Relaxed structures from a DFT study of N2 adsorbed on Si-terminated tetragonal MoSi2(112) precovered with 16.9 Si per nm²

They can include metastable forms and reference structures, such as a clean host or a free molecule. Learned potentials proposed many of the starting structures, and made any amorphous part.

A slab (Mo24N2Si81), relaxed in rev-vdW-DF2 with the first 48 atoms held:
107
Lattice="12.8556 0 0 -3.222 9.6417 0 0 0 27.5" pbc="T T F"
Si 3.178 3.18 6
Si 9.606 3.18 6
Si -0.039 6.394 6
Si 6.389 6.394 6
Si 3.172 9.608 6
Si 9.6 9.608 6
Si 5.609 2.397 6.673
Si 12.036 2.397 6.673
Si 2.392 5.611 6.673
Si 8.82 5.611 6.673
Si -0.825 8.825 6.673
Si 5.603 8.825 6.673
Mo 1.581 1.583 7.321
Mo 8.009 1.583 7.321
Mo 4.793 4.797 7.321
Mo 11.22 4.797 7.321
Mo 1.576 8.011 7.321
Mo 8.004 8.011 7.321
Si 3.982 0.769 7.968
Si 10.41 0.769 7.968
Si 0.765 3.983 7.968
Si 7.193 3.983 7.968
Si 3.977 7.197 7.968
Si 10.404 7.197 7.968
Si 3.196 3.199 8.641
Si 9.624 3.199 8.641
Si -0.02 6.413 8.641
Si 6.407 6.413 8.641
Si 3.191 9.627 8.641
Si 9.619 9.627 8.641
Mo 5.597 2.385 9.289
Mo 12.024 2.385 9.289
Mo 2.38 5.599 9.289
Mo 8.808 5.599 9.289
Mo -0.836 8.813 9.289
Mo 5.591 8.813 9.289
Si 1.57 1.571 9.937
Si 7.997 1.571 9.937
Si 4.781 4.785 9.937
Si 11.209 4.785 9.937
Si 1.564 7.999 9.937
Si 7.992 7.999 9.937
Si 4 0.787 10.609
Si 10.428 0.787 10.609
Si 0.784 4.001 10.609
Si 7.212 4.001 10.609
Si 3.995 7.215 10.609
Si 10.423 7.215 10.609
Mo 3.184 3.183 11.291
Mo 9.602 3.18 11.284
Mo -0.008 6.389 11.304
Mo 6.411 6.423 11.295
Mo 3.162 9.626 11.271
Mo 9.618 9.632 11.263
Si 5.578 2.41 11.888
Si 12.023 2.415 11.897
Si 2.38 5.606 11.923
Si -0.808 8.784 11.907
Si 5.592 8.823 11.925
Si 8.839 5.58 11.993
Si 1.632 7.972 12.529
Si 8.018 8.084 12.473
Si 1.59 1.595 12.564
Si 7.992 1.601 12.604
Si 4.784 4.823 12.619
Si 11.163 4.782 12.738
Mo 10.402 0.856 13.217
Mo 7.115 3.983 13.213
Mo -2.358 7.248 13.188
Mo 4.014 7.248 13.185
Mo 4.058 0.735 13.306
Mo 0.817 3.958 13.28
Si 6.721 6.408 13.786
Si 3.185 9.552 13.781
Si 9.487 9.577 13.81
Si 3.216 3.144 13.854
Si 9.453 3.199 13.874
Si 0.038 6.383 13.898
Si 11.646 2.915 14.548
Si 2.901 5.373 14.544
Si -1.18 9.343 14.456
Si 5.955 2.161 14.622
Si 5.403 9.455 14.666
Si 8.727 7.349 14.977
Si 1.113 8.341 15.072
Si 1.216 2.538 15.448
Si 6.029 4.65 15.49
Si 11.1 0.089 15.593
Si 5.305 6.948 15.607
Si -1.706 6.552 15.67
Si 3.431 1.566 15.785
Si 8.211 3.843 15.89
Si 0.503 4.896 15.987
Si 3.111 7.603 16.224
Si -0.845 8.631 16.65
Si -0.278 1.323 16.949
Si 6.878 2.099 16.865
Si 4.707 3.263 16.943
Si 11.62 3.511 16.917
Si 4.467 9.524 16.907
Si 9.812 5.139 17.049
Si 2.638 5.334 16.95
Si 6.578 8.357 17.036
Si 8.849 7.365 17.411
Si -2.548 9.148 18.274
N 6.279 5.189 19.562
N 5.636 6.079 19.64

A slab (Mo24N2Si81), relaxed in rev-vdW-DF2 with the first 48 atoms held:
107
Lattice="12.8556 0 0 -3.222 9.6417 0 0 0 27.5" pbc="T T F"
Si 3.178 3.18 6
Si 9.606 3.18 6
Si -0.039 6.394 6
Si 6.389 6.394 6
Si 3.172 9.608 6
Si 9.6 9.608 6
Si 5.609 2.397 6.673
Si 12.036 2.397 6.673
Si 2.392 5.611 6.673
Si 8.82 5.611 6.673
Si -0.825 8.825 6.673
Si 5.603 8.825 6.673
Mo 1.581 1.583 7.321
Mo 8.009 1.583 7.321
Mo 4.793 4.797 7.321
Mo 11.22 4.797 7.321
Mo 1.576 8.011 7.321
Mo 8.004 8.011 7.321
Si 3.982 0.769 7.968
Si 10.41 0.769 7.968
Si 0.765 3.983 7.968
Si 7.193 3.983 7.968
Si 3.977 7.197 7.968
Si 10.404 7.197 7.968
Si 3.196 3.199 8.641
Si 9.624 3.199 8.641
Si -0.02 6.413 8.641
Si 6.407 6.413 8.641
Si 3.191 9.627 8.641
Si 9.619 9.627 8.641
Mo 5.597 2.385 9.289
Mo 12.024 2.385 9.289
Mo 2.38 5.599 9.289
Mo 8.808 5.599 9.289
Mo -0.836 8.813 9.289
Mo 5.591 8.813 9.289
Si 1.57 1.571 9.937
Si 7.997 1.571 9.937
Si 4.781 4.785 9.937
Si 11.209 4.785 9.937
Si 1.564 7.999 9.937
Si 7.992 7.999 9.937
Si 4 0.787 10.609
Si 10.428 0.787 10.609
Si 0.784 4.001 10.609
Si 7.212 4.001 10.609
Si 3.995 7.215 10.609
Si 10.423 7.215 10.609
Mo 3.193 3.198 11.322
Mo 9.607 3.175 11.287
Mo -0.008 6.382 11.314
Mo 6.409 6.425 11.313
Mo 3.161 9.614 11.283
Mo 9.622 9.638 11.27
Si 5.578 2.397 11.906
Si 12.012 2.415 11.893
Si 2.381 5.603 11.89
Si -0.807 8.786 11.901
Si 5.588 8.818 11.915
Si 8.838 5.572 11.99
Si 1.605 1.59 12.493
Si 1.626 7.971 12.538
Si 8.014 8.077 12.465
Si 7.994 1.59 12.606
Si 4.809 4.832 12.6
Si 11.154 4.785 12.728
Mo 10.399 0.84 13.211
Mo 7.129 3.966 13.202
Mo 4.01 7.235 13.222
Mo -2.357 7.267 13.201
Mo 4.043 0.722 13.3
Mo 0.822 3.938 13.323
Si 6.766 6.386 13.815
Si 3.171 9.513 13.788
Si 9.449 9.565 13.804
Si 3.195 3.106 13.902
Si 9.446 3.187 13.878
Si 0.025 6.426 13.875
Si 2.732 5.412 14.498
Si -1.186 9.278 14.481
Si 6.125 2.043 14.643
Si 11.624 2.939 14.581
Si 5.486 9.307 14.633
Si 8.713 7.347 15.012
Si 1.044 8.385 15.143
Si 1.133 1.994 15.162
Si 6.086 4.641 15.468
Si 11.066 0.039 15.614
Si 5.361 6.913 15.646
Si -1.719 6.447 15.655
Si 0.363 4.877 15.839
Si 3.45 1.53 15.889
Si 8.175 3.715 15.97
Si 3.144 7.627 15.988
Si 3.949 3.888 16.214
Si -0.928 8.482 16.681
Si 4.444 9.585 16.756
Si 11.625 3.466 16.936
Si -0.324 1.273 16.978
Si 6.689 2.1 17.021
Si 2.376 5.547 16.993
Si 9.781 5.088 17.057
Si 6.519 8.365 17.102
Si 8.811 7.327 17.437
Si -2.588 9.108 18.324
N 2.434 2.477 19.233
N 2.988 2.516 20.184

A slab (Mo24N2Si81), relaxed in rev-vdW-DF2 with the first 48 atoms held:
107
Lattice="12.8556 0 0 -3.222 9.6417 0 0 0 27.5" pbc="T T F"
Si 3.178 3.18 6
Si 9.606 3.18 6
Si -0.039 6.394 6
Si 6.389 6.394 6
Si 3.172 9.608 6
Si 9.6 9.608 6
Si 5.609 2.397 6.673
Si 12.036 2.397 6.673
Si 2.392 5.611 6.673
Si 8.82 5.611 6.673
Si -0.825 8.825 6.673
Si 5.603 8.825 6.673
Mo 1.581 1.583 7.321
Mo 8.009 1.583 7.321
Mo 4.793 4.797 7.321
Mo 11.22 4.797 7.321
Mo 1.576 8.011 7.321
Mo 8.004 8.011 7.321
Si 3.982 0.769 7.968
Si 10.41 0.769 7.968
Si 0.765 3.983 7.968
Si 7.193 3.983 7.968
Si 3.977 7.197 7.968
Si 10.404 7.197 7.968
Si 3.196 3.199 8.641
Si 9.624 3.199 8.641
Si -0.02 6.413 8.641
Si 6.407 6.413 8.641
Si 3.191 9.627 8.641
Si 9.619 9.627 8.641
Mo 5.597 2.385 9.289
Mo 12.024 2.385 9.289
Mo 2.38 5.599 9.289
Mo 8.808 5.599 9.289
Mo -0.836 8.813 9.289
Mo 5.591 8.813 9.289
Si 1.57 1.571 9.937
Si 7.997 1.571 9.937
Si 4.781 4.785 9.937
Si 11.209 4.785 9.937
Si 1.564 7.999 9.937
Si 7.992 7.999 9.937
Si 4 0.787 10.609
Si 10.428 0.787 10.609
Si 0.784 4.001 10.609
Si 7.212 4.001 10.609
Si 3.995 7.215 10.609
Si 10.423 7.215 10.609
Mo 3.184 3.183 11.292
Mo 9.602 3.179 11.284
Mo -0.007 6.389 11.303
Mo 6.41 6.423 11.296
Mo 3.162 9.624 11.27
Mo 9.618 9.633 11.262
Si 5.578 2.409 11.888
Si 12.025 2.415 11.897
Si 2.38 5.607 11.922
Si -0.808 8.784 11.909
Si 5.593 8.823 11.923
Si 8.841 5.579 11.992
Si 1.63 7.973 12.532
Si 8.019 8.083 12.472
Si 1.59 1.596 12.563
Si 7.992 1.598 12.606
Si 4.784 4.824 12.622
Si 11.164 4.782 12.738
Mo 10.406 0.855 13.215
Mo 7.117 3.981 13.211
Mo -2.358 7.247 13.186
Mo 4.014 7.252 13.191
Mo 4.057 0.736 13.307
Mo 0.818 3.959 13.281
Si 6.73 6.406 13.787
Si 3.183 9.55 13.781
Si 9.486 9.574 13.808
Si 3.216 3.145 13.854
Si 9.457 3.196 13.873
Si 0.037 6.385 13.898
Si 11.649 2.914 14.549
Si 2.899 5.374 14.539
Si -1.186 9.355 14.464
Si 5.961 2.159 14.624
Si 5.407 9.448 14.652
Si 8.73 7.348 14.979
Si 1.09 8.353 15.078
Si 1.217 2.537 15.451
Si 6.033 4.645 15.486
Si 11.098 0.077 15.593
Si 5.318 6.94 15.606
Si -1.707 6.547 15.667
Si 3.441 1.584 15.791
Si 8.216 3.839 15.885
Si 0.509 4.898 15.99
Si 3.113 7.609 16.163
Si -0.858 8.62 16.653
Si -0.283 1.314 16.945
Si 6.883 2.099 16.863
Si 11.627 3.508 16.919
Si 2.648 5.358 16.94
Si 4.465 9.523 16.882
Si 4.716 3.282 16.962
Si 9.816 5.133 17.046
Si 6.572 8.351 17.044
Si 8.844 7.354 17.414
Si -2.558 9.14 18.279
N 2.336 2.429 19.637
N 1.588 3.234 19.717

A slab (Mo24N2Si81), relaxed in rev-vdW-DF2 with the first 48 atoms held:
107
Lattice="12.8556 0 0 -3.222 9.6417 0 0 0 27.5" pbc="T T F"
Si 3.178 3.18 6
Si 9.606 3.18 6
Si -0.039 6.394 6
Si 6.389 6.394 6
Si 3.172 9.608 6
Si 9.6 9.608 6
Si 5.609 2.397 6.673
Si 12.036 2.397 6.673
Si 2.392 5.611 6.673
Si 8.82 5.611 6.673
Si -0.825 8.825 6.673
Si 5.603 8.825 6.673
Mo 1.581 1.583 7.321
Mo 8.009 1.583 7.321
Mo 4.793 4.797 7.321
Mo 11.22 4.797 7.321
Mo 1.576 8.011 7.321
Mo 8.004 8.011 7.321
Si 3.982 0.769 7.968
Si 10.41 0.769 7.968
Si 0.765 3.983 7.968
Si 7.193 3.983 7.968
Si 3.977 7.197 7.968
Si 10.404 7.197 7.968
Si 3.196 3.199 8.641
Si 9.624 3.199 8.641
Si -0.02 6.413 8.641
Si 6.407 6.413 8.641
Si 3.191 9.627 8.641
Si 9.619 9.627 8.641
Mo 5.597 2.385 9.289
Mo 12.024 2.385 9.289
Mo 2.38 5.599 9.289
Mo 8.808 5.599 9.289
Mo -0.836 8.813 9.289
Mo 5.591 8.813 9.289
Si 1.57 1.571 9.937
Si 7.997 1.571 9.937
Si 4.781 4.785 9.937
Si 11.209 4.785 9.937
Si 1.564 7.999 9.937
Si 7.992 7.999 9.937
Si 4 0.787 10.609
Si 10.428 0.787 10.609
Si 0.784 4.001 10.609
Si 7.212 4.001 10.609
Si 3.995 7.215 10.609
Si 10.423 7.215 10.609
Mo 3.184 3.183 11.291
Mo 9.602 3.18 11.284
Mo -0.007 6.389 11.304
Mo 6.411 6.423 11.295
Mo 3.162 9.626 11.272
Mo 9.618 9.632 11.263
Si 5.578 2.41 11.888
Si 12.023 2.415 11.897
Si 2.38 5.606 11.923
Si -0.808 8.784 11.906
Si 5.592 8.823 11.925
Si 8.839 5.58 11.993
Si 1.632 7.972 12.53
Si 8.018 8.084 12.473
Si 1.589 1.595 12.564
Si 7.992 1.6 12.605
Si 4.784 4.823 12.619
Si 11.163 4.782 12.737
Mo 10.402 0.856 13.217
Mo 7.116 3.982 13.213
Mo -2.357 7.248 13.188
Mo 4.014 7.248 13.186
Mo 4.058 0.735 13.306
Mo 0.817 3.958 13.281
Si 6.722 6.408 13.786
Si 3.185 9.552 13.781
Si 9.487 9.577 13.81
Si 3.216 3.143 13.854
Si 9.453 3.199 13.874
Si 0.038 6.383 13.898
Si 11.646 2.915 14.548
Si 2.901 5.372 14.544
Si -1.18 9.343 14.455
Si 5.954 2.162 14.623
Si 5.404 9.454 14.664
Si 8.728 7.349 14.977
Si 1.112 8.341 15.072
Si 1.216 2.539 15.448
Si 6.028 4.648 15.489
Si 11.101 0.088 15.593
Si 5.309 6.947 15.608
Si -1.705 6.553 15.67
Si 3.431 1.565 15.785
Si 8.21 3.843 15.89
Si 0.504 4.897 15.988
Si 3.112 7.6 16.216
Si -0.844 8.632 16.65
Si -0.278 1.323 16.949
Si 6.879 2.098 16.865
Si 4.708 3.262 16.943
Si 11.62 3.512 16.917
Si 4.467 9.523 16.903
Si 9.812 5.14 17.049
Si 2.64 5.333 16.951
Si 6.579 8.358 17.038
Si 8.851 7.367 17.41
Si -2.546 9.15 18.274
N 6.378 5.125 19.556
N 5.73 6.013 19.621

A slab (Mo24N2Si81), relaxed in rev-vdW-DF2 with the first 48 atoms held:
107
Lattice="12.8556 0 0 -3.222 9.6417 0 0 0 27.5" pbc="T T F"
Si 3.178 3.18 6
Si 9.606 3.18 6
Si -0.039 6.394 6
Si 6.389 6.394 6
Si 3.172 9.608 6
Si 9.6 9.608 6
Si 5.609 2.397 6.673
Si 12.036 2.397 6.673
Si 2.392 5.611 6.673
Si 8.82 5.611 6.673
Si -0.825 8.825 6.673
Si 5.603 8.825 6.673
Mo 1.581 1.583 7.321
Mo 8.009 1.583 7.321
Mo 4.793 4.797 7.321
Mo 11.22 4.797 7.321
Mo 1.576 8.011 7.321
Mo 8.004 8.011 7.321
Si 3.982 0.769 7.968
Si 10.41 0.769 7.968
Si 0.765 3.983 7.968
Si 7.193 3.983 7.968
Si 3.977 7.197 7.968
Si 10.404 7.197 7.968
Si 3.196 3.199 8.641
Si 9.624 3.199 8.641
Si -0.02 6.413 8.641
Si 6.407 6.413 8.641
Si 3.191 9.627 8.641
Si 9.619 9.627 8.641
Mo 5.597 2.385 9.289
Mo 12.024 2.385 9.289
Mo 2.38 5.599 9.289
Mo 8.808 5.599 9.289
Mo -0.836 8.813 9.289
Mo 5.591 8.813 9.289
Si 1.57 1.571 9.937
Si 7.997 1.571 9.937
Si 4.781 4.785 9.937
Si 11.209 4.785 9.937
Si 1.564 7.999 9.937
Si 7.992 7.999 9.937
Si 4 0.787 10.609
Si 10.428 0.787 10.609
Si 0.784 4.001 10.609
Si 7.212 4.001 10.609
Si 3.995 7.215 10.609
Si 10.423 7.215 10.609
Mo 3.184 3.183 11.292
Mo 9.602 3.179 11.284
Mo -0.007 6.389 11.303
Mo 6.41 6.424 11.296
Mo 3.162 9.624 11.271
Mo 9.618 9.632 11.262
Si 5.578 2.409 11.888
Si 12.024 2.415 11.896
Si 2.38 5.607 11.922
Si -0.808 8.784 11.909
Si 5.593 8.823 11.923
Si 8.841 5.579 11.992
Si 1.63 7.973 12.532
Si 8.019 8.083 12.472
Si 1.59 1.596 12.563
Si 7.992 1.598 12.606
Si 4.784 4.824 12.622
Si 11.164 4.782 12.738
Mo 10.405 0.855 13.215
Mo 7.117 3.981 13.21
Mo -2.358 7.247 13.186
Mo 4.013 7.252 13.192
Mo 4.057 0.736 13.308
Mo 0.817 3.959 13.28
Si 6.731 6.406 13.787
Si 3.182 9.551 13.781
Si 9.485 9.574 13.808
Si 3.215 3.144 13.854
Si 9.457 3.196 13.872
Si 0.037 6.385 13.898
Si 11.649 2.914 14.548
Si 2.897 5.373 14.54
Si -1.187 9.354 14.462
Si 5.96 2.16 14.623
Si 5.408 9.448 14.652
Si 8.731 7.349 14.979
Si 1.09 8.352 15.078
Si 1.217 2.539 15.453
Si 6.033 4.644 15.486
Si 11.098 0.078 15.593
Si 5.318 6.939 15.606
Si -1.706 6.549 15.668
Si 3.438 1.581 15.792
Si 8.216 3.839 15.884
Si 0.508 4.898 15.991
Si 3.112 7.607 16.162
Si -0.858 8.624 16.653
Si -0.283 1.315 16.946
Si 6.883 2.099 16.862
Si 11.624 3.508 16.918
Si 2.647 5.356 16.942
Si 4.464 9.523 16.881
Si 4.714 3.281 16.957
Si 9.815 5.135 17.046
Si 6.572 8.352 17.044
Si 8.844 7.355 17.415
Si -2.56 9.143 18.279
N 2.02 2.648 19.353
N 1.877 3.044 20.37
